Relaxed structures from a DFT study of the reaction As (adatom) + Sb (top layer) → As (top layer) + Sb (adatom) (incorporation of an adatom) on clean Si(001)-2×1, with its top layer of Sb

They can include metastable forms and reference structures, such as a clean host or a free molecule. Learned potentials proposed many of the starting structures, and made any amorphous part.

A slab (AsH32Sb16Si96, net moment 1 μB), relaxed in r2SCAN+rVV10 with the first 64 atoms held:
145
Lattice="15.3748 0 0 0 15.3748 0 0 0 25" pbc="T T F"
H 1.922 0.789 6
H 5.766 0.789 6
H 9.609 0.789 6
H 13.453 0.789 6
H 1.922 3.055 6
H 5.766 3.055 6
H 9.609 3.055 6
H 13.453 3.055 6
H 1.922 4.633 6
H 5.766 4.633 6
H 9.609 4.633 6
H 13.453 4.633 6
H 1.922 6.899 6
H 5.766 6.899 6
H 9.609 6.899 6
H 13.453 6.899 6
H 1.922 8.476 6
H 5.766 8.476 6
H 9.609 8.476 6
H 13.453 8.476 6
H 1.922 10.742 6
H 5.766 10.742 6
H 9.609 10.742 6
H 13.453 10.742 6
H 1.922 12.32 6
H 5.766 12.32 6
H 9.609 12.32 6
H 13.453 12.32 6
H 1.922 14.586 6
H 5.766 14.586 6
H 9.609 14.586 6
H 13.453 14.586 6
Si 1.922 1.922 6.968
Si 5.766 1.922 6.968
Si 9.609 1.922 6.968
Si 13.453 1.922 6.968
Si 1.922 5.766 6.968
Si 5.766 5.766 6.968
Si 9.609 5.766 6.968
Si 13.453 5.766 6.968
Si 1.922 9.609 6.968
Si 5.766 9.609 6.968
Si 9.609 9.609 6.968
Si 13.453 9.609 6.968
Si 1.922 13.453 6.968
Si 5.766 13.453 6.968
Si 9.609 13.453 6.968
Si 13.453 13.453 6.968
Si 0 1.922 8.327
Si 3.844 1.922 8.327
Si 7.687 1.922 8.327
Si 11.531 1.922 8.327
Si 0 5.766 8.327
Si 3.844 5.766 8.327
Si 7.687 5.766 8.327
Si 11.531 5.766 8.327
Si 0 9.609 8.327
Si 3.844 9.609 8.327
Si 7.687 9.609 8.327
Si 11.531 9.609 8.327
Si 0 13.453 8.327
Si 3.844 13.453 8.327
Si 7.687 13.453 8.327
Si 11.531 13.453 8.327
Si 3.873 0 9.685
Si 7.66 0 9.686
Si 11.559 0 9.686
Si 15.345 0 9.685
Si 3.865 3.84 9.676
Si 7.67 3.847 9.691
Si 11.548 3.847 9.692
Si 15.353 3.84 9.675
Si 3.869 7.687 9.681
Si 7.656 7.687 9.683
Si 11.563 7.687 9.683
Si 15.349 7.687 9.681
Si 3.865 11.535 9.675
Si 7.671 11.528 9.692
Si 11.548 11.528 9.692
Si 15.353 11.535 9.675
Si 1.922 0 10.97
Si 9.609 0 10.975
Si 1.922 3.844 10.969
Si 9.609 3.872 11.013
Si 1.922 7.687 10.97
Si 9.609 7.687 10.965
Si 1.922 11.531 10.969
Si 9.609 11.502 11.013
Si 5.767 0 11.119
Si 13.451 0 11.119
Si 5.758 3.828 11.092
Si 13.461 3.828 11.092
Si 5.76 7.687 11.11
Si 13.458 7.687 11.111
Si 5.758 11.547 11.092
Si 13.461 11.547 11.092
Si 1.922 1.922 12.29
Si 9.609 1.926 12.301
Si 1.921 5.766 12.292
Si 9.609 5.816 12.347
Si 1.922 9.609 12.292
Si 9.609 9.558 12.348
Si 9.609 13.449 12.301
Si 1.922 13.452 12.29
Si 5.765 1.923 12.514
Si 13.454 1.924 12.514
Si 5.747 5.74 12.478
Si 13.472 5.739 12.479
Si 5.746 9.635 12.478
Si 13.472 9.636 12.478
Si 5.765 13.452 12.514
Si 13.454 13.451 12.514
Si 0.11 1.924 13.744
Si 3.734 1.924 13.744
Si 0.106 5.765 13.739
Si 3.738 5.765 13.738
Si 7.739 5.763 13.743
Si 11.479 5.761 13.743
Si 0.106 9.61 13.739
Si 3.737 9.61 13.739
Si 7.739 9.613 13.743
Si 11.48 9.612 13.743
Si 0.11 13.451 13.744
Si 3.734 13.451 13.744
Si 7.794 1.929 13.753
Si 11.424 1.928 13.753
Si 7.794 13.446 13.753
Si 11.424 13.445 13.753
Sb 0.446 0 15.426
Sb 3.397 0 15.426
Sb 8.134 0 15.433
Sb 11.086 0 15.433
Sb 0.446 3.847 15.427
Sb 3.398 3.847 15.426
Sb 8.138 3.858 15.437
Sb 11.08 3.857 15.437
Sb 0.433 7.688 15.422
Sb 3.411 7.687 15.422
Sb 7.371 7.688 15.411
Sb 11.848 7.686 15.411
Sb 0.446 11.528 15.427
Sb 3.398 11.528 15.426
Sb 8.138 11.517 15.437
Sb 11.08 11.517 15.438
As 9.609 7.701 16.816

A slab (AsH32Sb16Si96, net moment 1 μB), relaxed in r2SCAN+rVV10 with the first 64 atoms held:
145
Lattice="15.3748 0 0 0 15.3748 0 0 0 25" pbc="T T F"
H 1.922 0.789 6
H 5.766 0.789 6
H 9.609 0.789 6
H 13.453 0.789 6
H 1.922 3.055 6
H 5.766 3.055 6
H 9.609 3.055 6
H 13.453 3.055 6
H 1.922 4.633 6
H 5.766 4.633 6
H 9.609 4.633 6
H 13.453 4.633 6
H 1.922 6.899 6
H 5.766 6.899 6
H 9.609 6.899 6
H 13.453 6.899 6
H 1.922 8.476 6
H 5.766 8.476 6
H 9.609 8.476 6
H 13.453 8.476 6
H 1.922 10.742 6
H 5.766 10.742 6
H 9.609 10.742 6
H 13.453 10.742 6
H 1.922 12.32 6
H 5.766 12.32 6
H 9.609 12.32 6
H 13.453 12.32 6
H 1.922 14.586 6
H 5.766 14.586 6
H 9.609 14.586 6
H 13.453 14.586 6
Si 1.922 1.922 6.968
Si 5.766 1.922 6.968
Si 9.609 1.922 6.968
Si 13.453 1.922 6.968
Si 1.922 5.766 6.968
Si 5.766 5.766 6.968
Si 9.609 5.766 6.968
Si 13.453 5.766 6.968
Si 1.922 9.609 6.968
Si 5.766 9.609 6.968
Si 9.609 9.609 6.968
Si 13.453 9.609 6.968
Si 1.922 13.453 6.968
Si 5.766 13.453 6.968
Si 9.609 13.453 6.968
Si 13.453 13.453 6.968
Si 0 1.922 8.327
Si 3.844 1.922 8.327
Si 7.687 1.922 8.327
Si 11.531 1.922 8.327
Si 0 5.766 8.327
Si 3.844 5.766 8.327
Si 7.687 5.766 8.327
Si 11.531 5.766 8.327
Si 0 9.609 8.327
Si 3.844 9.609 8.327
Si 7.687 9.609 8.327
Si 11.531 9.609 8.327
Si 0 13.453 8.327
Si 3.844 13.453 8.327
Si 7.687 13.453 8.327
Si 11.531 13.453 8.327
Si 3.872 0 9.686
Si 7.659 0 9.686
Si 11.561 0 9.686
Si 15.345 0 9.686
Si 3.855 3.847 9.692
Si 7.676 3.847 9.692
Si 11.539 3.84 9.675
Si 15.366 3.84 9.675
Si 3.867 7.687 9.683
Si 7.665 7.687 9.683
Si 11.56 7.687 9.681
Si 15.347 7.687 9.682
Si 3.855 11.527 9.692
Si 7.676 11.528 9.692
Si 11.539 11.535 9.675
Si 15.366 11.535 9.675
Si 1.921 0 10.973
Si 9.61 0 10.972
Si 13.453 3.796 11.046
Si 1.913 3.875 11.015
Si 9.618 3.874 11.015
Si 1.918 7.688 10.976
Si 9.613 7.687 10.976
Si 1.913 11.499 11.016
Si 9.618 11.5 11.015
Si 13.453 11.578 11.046
Si 5.766 0 11.118
Si 13.453 0 11.121
Si 5.765 3.825 11.091
Si 5.766 7.687 11.099
Si 13.453 7.688 11.104
Si 5.765 11.55 11.09
Si 1.919 1.925 12.298
Si 9.611 1.925 12.297
Si 1.919 13.449 12.298
Si 9.611 13.45 12.297
Si 13.453 5.69 12.409
Si 1.9 5.816 12.361
Si 9.631 5.815 12.36
Si 1.901 9.559 12.363
Si 9.63 9.559 12.36
Si 13.453 9.684 12.41
Si 5.765 1.922 12.516
Si 13.453 1.924 12.509
Si 5.766 5.742 12.464
Si 5.765 9.634 12.462
Si 5.765 13.453 12.516
Si 13.452 13.451 12.509
Si 0.106 1.931 13.748
Si 3.733 1.924 13.748
Si 7.798 1.924 13.748
Si 11.424 1.93 13.747
Si 0.004 5.77 13.745
Si 3.783 5.752 13.739
Si 7.748 5.753 13.739
Si 11.525 5.77 13.744
Si 0.004 9.605 13.745
Si 3.785 9.623 13.74
Si 7.746 9.621 13.739
Si 11.524 9.604 13.744
Si 0.106 13.444 13.748
Si 11.423 13.444 13.747
Si 3.733 13.451 13.748
Si 7.797 13.451 13.747
Sb 0.435 0 15.428
Sb 3.386 0 15.43
Sb 8.136 0 15.431
Sb 11.088 0 15.426
Sb 3.398 3.849 15.433
Sb 8.139 3.849 15.431
Sb 0.444 3.861 15.43
Sb 11.092 3.86 15.43
Sb 3.517 7.688 15.414
Sb 8.022 7.688 15.413
Sb 11.963 7.687 15.42
Sb 14.933 7.688 15.421
Sb 0.444 11.514 15.43
Sb 3.398 11.526 15.433
Sb 8.138 11.526 15.431
Sb 11.092 11.514 15.43
As 5.769 7.651 16.791

A slab (AsH32Sb16Si96, net moment 1 μB), relaxed in r2SCAN+rVV10 with the first 64 atoms held:
145
Lattice="15.3748 0 0 0 15.3748 0 0 0 25" pbc="T T F"
H 1.922 0.789 6
H 5.766 0.789 6
H 9.609 0.789 6
H 13.453 0.789 6
H 1.922 3.055 6
H 5.766 3.055 6
H 9.609 3.055 6
H 13.453 3.055 6
H 1.922 4.633 6
H 5.766 4.633 6
H 9.609 4.633 6
H 13.453 4.633 6
H 1.922 6.899 6
H 5.766 6.899 6
H 9.609 6.899 6
H 13.453 6.899 6
H 1.922 8.476 6
H 5.766 8.476 6
H 9.609 8.476 6
H 13.453 8.476 6
H 1.922 10.742 6
H 5.766 10.742 6
H 9.609 10.742 6
H 13.453 10.742 6
H 1.922 12.32 6
H 5.766 12.32 6
H 9.609 12.32 6
H 13.453 12.32 6
H 1.922 14.586 6
H 5.766 14.586 6
H 9.609 14.586 6
H 13.453 14.586 6
Si 1.922 1.922 6.968
Si 5.766 1.922 6.968
Si 9.609 1.922 6.968
Si 13.453 1.922 6.968
Si 1.922 5.766 6.968
Si 5.766 5.766 6.968
Si 9.609 5.766 6.968
Si 13.453 5.766 6.968
Si 1.922 9.609 6.968
Si 5.766 9.609 6.968
Si 9.609 9.609 6.968
Si 13.453 9.609 6.968
Si 1.922 13.453 6.968
Si 5.766 13.453 6.968
Si 9.609 13.453 6.968
Si 13.453 13.453 6.968
Si 0 1.922 8.327
Si 3.844 1.922 8.327
Si 7.687 1.922 8.327
Si 11.531 1.922 8.327
Si 0 5.766 8.327
Si 3.844 5.766 8.327
Si 7.687 5.766 8.327
Si 11.531 5.766 8.327
Si 0 9.609 8.327
Si 3.844 9.609 8.327
Si 7.687 9.609 8.327
Si 11.531 9.609 8.327
Si 0 13.453 8.327
Si 3.844 13.453 8.327
Si 7.687 13.453 8.327
Si 11.531 13.453 8.327
Si 3.873 0 9.685
Si 7.66 0 9.686
Si 11.559 0 9.686
Si 15.345 0 9.685
Si 3.866 3.84 9.677
Si 7.669 3.846 9.691
Si 11.549 3.847 9.691
Si 15.352 3.84 9.677
Si 3.87 7.687 9.681
Si 7.656 7.688 9.684
Si 11.562 7.688 9.684
Si 15.349 7.687 9.681
Si 3.864 11.536 9.674
Si 7.672 11.527 9.693
Si 11.547 11.527 9.692
Si 15.354 11.536 9.674
Si 1.922 0.001 10.969
Si 1.922 3.845 10.969
Si 9.609 3.868 11.01
Si 1.922 7.688 10.97
Si 9.609 7.687 10.967
Si 1.922 11.532 10.969
Si 9.609 11.496 11.018
Si 9.609 15.371 10.975
Si 5.767 0.001 11.118
Si 13.452 0.001 11.118
Si 5.759 3.831 11.095
Si 13.46 3.831 11.095
Si 5.761 7.688 11.111
Si 13.458 7.688 11.111
Si 5.756 11.55 11.088
Si 13.463 11.55 11.088
Si 1.922 1.923 12.29
Si 9.609 1.922 12.299
Si 1.922 5.766 12.292
Si 9.609 5.81 12.34
Si 1.922 9.61 12.29
Si 9.609 13.445 12.303
Si 1.922 13.454 12.289
Si 9.609 9.552 12.36
Si 5.764 1.924 12.514
Si 13.454 1.924 12.514
Si 5.752 5.743 12.484
Si 13.467 5.743 12.484
Si 5.74 9.639 12.471
Si 13.478 9.639 12.471
Si 5.765 13.453 12.513
Si 13.454 13.452 12.513
Si 0.11 1.924 13.744
Si 3.734 1.924 13.744
Si 0.106 5.766 13.739
Si 3.738 5.766 13.739
Si 7.75 5.76 13.746
Si 11.469 5.759 13.745
Si 0.107 9.612 13.737
Si 3.736 9.611 13.738
Si 7.725 9.613 13.743
Si 11.494 9.612 13.743
Si 0.11 13.452 13.743
Si 3.734 13.452 13.743
Si 7.795 1.924 13.751
Si 11.424 1.923 13.75
Si 7.793 13.442 13.753
Si 11.425 13.441 13.753
Sb 0.446 0.001 15.426
Sb 3.397 0.001 15.426
Sb 0.446 3.848 15.427
Sb 3.398 3.848 15.426
Sb 8.137 3.85 15.436
Sb 11.081 3.849 15.435
Sb 0.434 7.689 15.421
Sb 3.41 7.689 15.421
Sb 7.372 7.682 15.413
Sb 11.847 7.68 15.412
Sb 0.446 11.529 15.425
Sb 3.398 11.529 15.425
Sb 8.141 11.513 15.443
Sb 11.078 11.513 15.443
Sb 8.133 15.371 15.433
Sb 11.085 15.371 15.433
As 9.61 8.145 16.73

A slab (AsH32Sb16Si96, net moment 1 μB), relaxed in r2SCAN+rVV10 with the first 64 atoms held:
145
Lattice="15.3748 0 0 0 15.3748 0 0 0 25" pbc="T T F"
H 1.922 0.789 6
H 5.766 0.789 6
H 9.609 0.789 6
H 13.453 0.789 6
H 1.922 3.055 6
H 5.766 3.055 6
H 9.609 3.055 6
H 13.453 3.055 6
H 1.922 4.633 6
H 5.766 4.633 6
H 9.609 4.633 6
H 13.453 4.633 6
H 1.922 6.899 6
H 5.766 6.899 6
H 9.609 6.899 6
H 13.453 6.899 6
H 1.922 8.476 6
H 5.766 8.476 6
H 9.609 8.476 6
H 13.453 8.476 6
H 1.922 10.742 6
H 5.766 10.742 6
H 9.609 10.742 6
H 13.453 10.742 6
H 1.922 12.32 6
H 5.766 12.32 6
H 9.609 12.32 6
H 13.453 12.32 6
H 1.922 14.586 6
H 5.766 14.586 6
H 9.609 14.586 6
H 13.453 14.586 6
Si 1.922 1.922 6.968
Si 5.766 1.922 6.968
Si 9.609 1.922 6.968
Si 13.453 1.922 6.968
Si 1.922 5.766 6.968
Si 5.766 5.766 6.968
Si 9.609 5.766 6.968
Si 13.453 5.766 6.968
Si 1.922 9.609 6.968
Si 5.766 9.609 6.968
Si 9.609 9.609 6.968
Si 13.453 9.609 6.968
Si 1.922 13.453 6.968
Si 5.766 13.453 6.968
Si 9.609 13.453 6.968
Si 13.453 13.453 6.968
Si 0 1.922 8.327
Si 3.844 1.922 8.327
Si 7.687 1.922 8.327
Si 11.531 1.922 8.327
Si 0 5.766 8.327
Si 3.844 5.766 8.327
Si 7.687 5.766 8.327
Si 11.531 5.766 8.327
Si 0 9.609 8.327
Si 3.844 9.609 8.327
Si 7.687 9.609 8.327
Si 11.531 9.609 8.327
Si 0 13.453 8.327
Si 3.844 13.453 8.327
Si 7.687 13.453 8.327
Si 11.531 13.453 8.327
Si 7.673 0.004 9.694
Si 11.543 0.004 9.696
Si 3.871 3.845 9.684
Si 7.653 3.843 9.683
Si 11.563 3.843 9.684
Si 15.347 3.845 9.683
Si 3.862 7.692 9.671
Si 7.672 7.684 9.689
Si 11.553 7.684 9.686
Si 15.356 7.692 9.673
Si 3.875 11.53 9.688
Si 7.657 11.532 9.685
Si 11.559 11.532 9.686
Si 15.343 11.53 9.688
Si 3.867 15.37 9.677
Si 15.355 15.37 9.674
Si 1.923 0 10.969
Si 9.606 0.034 11.028
Si 1.922 3.844 10.97
Si 9.606 3.837 10.963
Si 1.923 7.686 10.97
Si 9.617 7.655 11.004
Si 1.922 11.53 10.97
Si 9.607 11.54 10.97
Si 5.763 3.847 11.115
Si 13.455 3.846 11.115
Si 5.753 7.705 11.08
Si 13.464 7.704 11.085
Si 5.77 11.527 11.124
Si 13.448 11.527 11.126
Si 5.761 15.358 11.094
Si 13.462 15.355 11.087
Si 1.922 1.922 12.292
Si 9.61 5.71 12.336
Si 1.923 5.765 12.293
Si 1.923 9.608 12.29
Si 9.612 9.608 12.28
Si 1.921 13.453 12.289
Si 9.605 13.457 12.31
Si 9.606 1.982 12.367
Si 5.748 1.896 12.478
Si 13.474 1.889 12.472
Si 5.751 5.806 12.475
Si 13.467 5.803 12.477
Si 5.769 9.597 12.515
Si 13.45 9.598 12.519
Si 5.766 13.451 12.518
Si 13.452 13.454 12.516
Si 0.106 1.921 13.737
Si 3.74 1.922 13.737
Si 11.492 1.921 13.749
Si 0.104 5.767 13.737
Si 3.741 5.769 13.737
Si 7.751 5.84 13.738
Si 11.472 5.768 13.744
Si 7.811 9.539 13.742
Si 0.11 9.605 13.745
Si 3.735 9.604 13.745
Si 11.411 9.594 13.75
Si 0.11 13.455 13.744
Si 3.733 13.454 13.744
Si 7.728 1.948 13.761
Si 7.791 13.437 13.766
Si 11.423 13.459 13.758
As 8.126 7.68 15.205
Sb 0.447 0.004 15.425
Sb 3.398 0.004 15.425
Sb 8.132 0.017 15.443
Sb 11.073 0.017 15.444
Sb 0.433 3.844 15.419
Sb 3.416 3.845 15.419
Sb 11.954 3.85 15.386
Sb 7.296 3.911 15.392
Sb 0.446 7.682 15.426
Sb 3.393 7.682 15.429
Sb 10.871 7.665 15.404
Sb 0.447 11.53 15.425
Sb 3.398 11.53 15.425
Sb 8.138 11.477 15.434
Sb 11.088 11.521 15.433
Sb 9.626 3.757 16.997

A slab (AsH32Sb16Si96, net moment 1 μB), relaxed in r2SCAN+rVV10 with the first 64 atoms held:
145
Lattice="15.3748 0 0 0 15.3748 0 0 0 25" pbc="T T F"
H 1.922 0.789 6
H 5.766 0.789 6
H 9.609 0.789 6
H 13.453 0.789 6
H 1.922 3.055 6
H 5.766 3.055 6
H 9.609 3.055 6
H 13.453 3.055 6
H 1.922 4.633 6
H 5.766 4.633 6
H 9.609 4.633 6
H 13.453 4.633 6
H 1.922 6.899 6
H 5.766 6.899 6
H 9.609 6.899 6
H 13.453 6.899 6
H 1.922 8.476 6
H 5.766 8.476 6
H 9.609 8.476 6
H 13.453 8.476 6
H 1.922 10.742 6
H 5.766 10.742 6
H 9.609 10.742 6
H 13.453 10.742 6
H 1.922 12.32 6
H 5.766 12.32 6
H 9.609 12.32 6
H 13.453 12.32 6
H 1.922 14.586 6
H 5.766 14.586 6
H 9.609 14.586 6
H 13.453 14.586 6
Si 1.922 1.922 6.968
Si 5.766 1.922 6.968
Si 9.609 1.922 6.968
Si 13.453 1.922 6.968
Si 1.922 5.766 6.968
Si 5.766 5.766 6.968
Si 9.609 5.766 6.968
Si 13.453 5.766 6.968
Si 1.922 9.609 6.968
Si 5.766 9.609 6.968
Si 9.609 9.609 6.968
Si 13.453 9.609 6.968
Si 1.922 13.453 6.968
Si 5.766 13.453 6.968
Si 9.609 13.453 6.968
Si 13.453 13.453 6.968
Si 0 1.922 8.327
Si 3.844 1.922 8.327
Si 7.687 1.922 8.327
Si 11.531 1.922 8.327
Si 0 5.766 8.327
Si 3.844 5.766 8.327
Si 7.687 5.766 8.327
Si 11.531 5.766 8.327
Si 0 9.609 8.327
Si 3.844 9.609 8.327
Si 7.687 9.609 8.327
Si 11.531 9.609 8.327
Si 0 13.453 8.327
Si 3.844 13.453 8.327
Si 7.687 13.453 8.327
Si 11.531 13.453 8.327
Si 3.873 0 9.689
Si 7.657 0 9.688
Si 11.557 0 9.689
Si 15.347 0 9.688
Si 3.861 3.849 9.696
Si 7.663 3.838 9.672
Si 11.551 3.838 9.673
Si 15.359 3.848 9.693
Si 3.872 7.687 9.681
Si 7.66 7.687 9.679
Si 11.562 7.687 9.674
Si 15.345 7.687 9.683
Si 3.861 11.525 9.696
Si 7.663 11.536 9.672
Si 11.551 11.537 9.673
Si 15.359 11.526 9.694
Si 1.923 0 10.977
Si 9.605 0 10.978
Si 9.606 3.836 10.961
Si 1.921 3.88 11.021
Si 1.922 7.687 10.969
Si 9.615 7.687 10.955
Si 1.922 11.495 11.021
Si 9.606 11.538 10.961
Si 5.766 0 11.125
Si 13.453 0 11.12
Si 5.778 3.832 11.096
Si 13.442 3.827 11.089
Si 5.767 7.687 11.105
Si 13.449 7.688 11.106
Si 5.778 11.543 11.096
Si 13.442 11.548 11.089
Si 1.922 1.928 12.301
Si 9.605 1.925 12.294
Si 9.61 5.762 12.267
Si 9.61 9.613 12.267
Si 1.922 13.446 12.302
Si 9.605 13.449 12.294
Si 1.921 5.824 12.361
Si 1.921 9.55 12.362
Si 5.769 1.928 12.519
Si 13.45 1.924 12.515
Si 5.793 5.747 12.48
Si 13.432 5.739 12.471
Si 5.792 9.628 12.48
Si 13.432 9.636 12.471
Si 5.769 13.447 12.519
Si 13.449 13.451 12.515
Si 11.418 1.927 13.746
Si 0.04 5.768 13.749
Si 7.815 5.832 13.731
Si 11.417 5.763 13.722
Si 7.815 9.543 13.73
Si 0.04 9.608 13.749
Si 11.416 9.61 13.723
Si 11.418 13.447 13.747
Si 0.107 1.93 13.752
Si 3.736 1.931 13.754
Si 7.798 1.95 13.757
Si 3.802 5.77 13.751
Si 3.802 9.604 13.751
Si 0.106 13.444 13.752
Si 3.736 13.443 13.754
Si 7.797 13.425 13.756
As 8.135 7.687 15.188
Sb 0.448 0 15.434
Sb 3.398 0 15.435
Sb 8.135 0 15.43
Sb 11.083 0 15.428
Sb 0.447 3.861 15.441
Sb 3.385 3.861 15.44
Sb 8.14 3.904 15.429
Sb 11.088 3.859 15.425
Sb 4.242 7.686 15.406
Sb 10.918 7.687 15.375
Sb 14.933 7.688 15.388
Sb 0.447 11.514 15.442
Sb 3.385 11.513 15.44
Sb 8.139 11.471 15.429
Sb 11.087 11.515 15.425
Sb 1.892 7.689 17.001

A slab (AsH32Sb16Si96, net moment 1 μB), relaxed in r2SCAN+rVV10 with the first 64 atoms held:
145
Lattice="15.3748 0 0 0 15.3748 0 0 0 25" pbc="T T F"
H 1.922 0.789 6
H 5.766 0.789 6
H 9.609 0.789 6
H 13.453 0.789 6
H 1.922 3.055 6
H 5.766 3.055 6
H 9.609 3.055 6
H 13.453 3.055 6
H 1.922 4.633 6
H 5.766 4.633 6
H 9.609 4.633 6
H 13.453 4.633 6
H 1.922 6.899 6
H 5.766 6.899 6
H 9.609 6.899 6
H 13.453 6.899 6
H 1.922 8.476 6
H 5.766 8.476 6
H 9.609 8.476 6
H 13.453 8.476 6
H 1.922 10.742 6
H 5.766 10.742 6
H 9.609 10.742 6
H 13.453 10.742 6
H 1.922 12.32 6
H 5.766 12.32 6
H 9.609 12.32 6
H 13.453 12.32 6
H 1.922 14.586 6
H 5.766 14.586 6
H 9.609 14.586 6
H 13.453 14.586 6
Si 1.922 1.922 6.968
Si 5.766 1.922 6.968
Si 9.609 1.922 6.968
Si 13.453 1.922 6.968
Si 1.922 5.766 6.968
Si 5.766 5.766 6.968
Si 9.609 5.766 6.968
Si 13.453 5.766 6.968
Si 1.922 9.609 6.968
Si 5.766 9.609 6.968
Si 9.609 9.609 6.968
Si 13.453 9.609 6.968
Si 1.922 13.453 6.968
Si 5.766 13.453 6.968
Si 9.609 13.453 6.968
Si 13.453 13.453 6.968
Si 0 1.922 8.327
Si 3.844 1.922 8.327
Si 7.687 1.922 8.327
Si 11.531 1.922 8.327
Si 0 5.766 8.327
Si 3.844 5.766 8.327
Si 7.687 5.766 8.327
Si 11.531 5.766 8.327
Si 0 9.609 8.327
Si 3.844 9.609 8.327
Si 7.687 9.609 8.327
Si 11.531 9.609 8.327
Si 0 13.453 8.327
Si 3.844 13.453 8.327
Si 7.687 13.453 8.327
Si 11.531 13.453 8.327
Si 3.875 0 9.684
Si 7.66 0 9.683
Si 11.552 0 9.688
Si 15.351 0 9.684
Si 3.856 3.849 9.676
Si 7.675 3.848 9.672
Si 11.545 3.839 9.692
Si 15.361 3.841 9.695
Si 3.871 7.687 9.683
Si 7.659 7.687 9.683
Si 11.566 7.687 9.679
Si 15.349 7.687 9.685
Si 3.856 11.526 9.676
Si 7.676 11.527 9.673
Si 11.545 11.535 9.692
Si 15.361 11.534 9.695
Si 1.926 0 10.975
Si 9.603 0 10.984
Si 1.933 3.814 11.01
Si 9.597 3.808 11.003
Si 1.923 7.687 10.973
Si 9.616 7.688 10.958
Si 1.932 11.561 11.012
Si 9.598 11.569 11.005
Si 5.769 0 11.109
Si 13.452 0 11.104
Si 5.769 3.894 11.053
Si 13.45 3.859 11.101
Si 5.762 7.687 11.112
Si 13.456 7.687 11.115
Si 5.769 11.481 11.053
Si 13.45 11.514 11.1
Si 1.926 5.762 12.295
Si 9.61 5.76 12.273
Si 1.926 9.613 12.296
Si 9.61 9.615 12.273
Si 1.946 1.877 12.354
Si 9.584 1.881 12.361
Si 5.767 2 12.416
Si 5.768 13.375 12.416
Si 1.945 13.499 12.357
Si 9.586 13.496 12.364
Si 13.45 1.94 12.478
Si 5.772 5.775 12.511
Si 13.451 5.771 12.52
Si 5.772 9.6 12.511
Si 13.451 9.602 12.52
Si 13.451 13.432 12.475
Si 0.071 1.932 13.743
Si 3.837 1.915 13.745
Si 11.458 1.933 13.747
Si 0.111 5.763 13.749
Si 3.739 5.759 13.748
Si 7.813 5.827 13.738
Si 11.408 5.764 13.741
Si 7.813 9.547 13.738
Si 0.111 9.611 13.748
Si 3.739 9.615 13.748
Si 11.408 9.608 13.74
Si 0.067 13.44 13.745
Si 11.463 13.44 13.749
Si 3.837 13.459 13.745
Si 7.692 1.941 13.755
Si 7.693 13.434 13.755
As 8.129 7.687 15.198
Sb 0.438 -0.001 15.388
Sb 4.284 0 15.421
Sb 7.264 0 15.423
Sb 11.098 -0.001 15.397
Sb 0.454 3.838 15.436
Sb 3.403 3.827 15.429
Sb 11.081 3.847 15.432
Sb 8.133 3.885 15.429
Sb 0.456 7.687 15.431
Sb 3.398 7.687 15.432
Sb 10.88 7.687 15.392
Sb 0.453 11.534 15.437
Sb 3.402 11.547 15.429
Sb 8.135 11.49 15.429
Sb 11.083 11.525 15.432
Sb 13.46 0.102 16.96
